AuCd2GaO4 (Aem2)

AuCd2GaO4 was modelled from AgCd2GaO4 (I-42m; itself a constructed crystal) by rearranging the Ag and Cd atoms into a pattern of space group Aem2, then replacing Ag by Au.

The geometry is from r2SCAN (VASP, 520 eV cutoff) under symmetry constraints. Values from PBEsol (VASP) and the machine-learned potential SevenNet-0 follow a separate relaxation.

Computing times, on virtual CPUs of a shared Intel Xeon server
Method | k-points | One run
r2SCAN (VASP) | 5×5×4 | 3 min on 8 CPUs
PBEsol (VASP) | 5×5×4 | 4.7 min on 2 CPUs
TPSS (VASP) | 5×5×4 | 11 min on 2 CPUs
SCAN+rVV10 (VASP) | 5×5×4 | 9.2 min on 2 CPUs
HSE06 (VASP) | 3×3×3 | 16 min on 16 CPUs
SevenNet-0 | n/a | under 1 s on 1 CPU
One run is the wall time to compute the 16-atom cell from scratch, at fixed geometry with those k-points, plus any analysis of its bands, orbitals and charges, which differs between methods.

A machine-learned potential finds that this structure, once disturbed, distorts and gains at least 91 meV per atom. The density of states is a broadened average over interpolated bands, and can be 20% or more from the value at the Fermi level itself.

The crystal is orthorhombic, Aem2 (No. 39), with a = 6.867 Å, b = 6.866 Å, c = 10.261 Å. Its sites are O 4c (0.448, 1/4, 0.3528), 4c (0.010, 1/4, 0.3602), 8d (0.227, 0.028, 0.1461); Ga 4c (0.229, 1/4, 0.2490); Cd 4c (0.722, 1/4, 0.2479), 4a (0, 0, 0.4952); Au 4b (1/2, 0, 0.0027).

Property | Method and value
Formation energy (eV/atom) | r2SCAN gives −1.080, PBEsol gives −0.946, SevenNet-0 gives −0.971
Volume per atom (Å³) | r2SCAN gives 15.12, PBEsol gives 14.91, SevenNet-0 gives 15.80
Density of states within 0.4 eV of E_F (states/eV per atom) | r2SCAN gives 0.23, PBEsol gives 0.23

It has no band gap in r2SCAN, and the states at the Fermi level are mainly Au d and O p.

At 0 K, SevenNet-0 finds it unstable, with imaginary vibration at the zone centre (down to 127i cm⁻¹).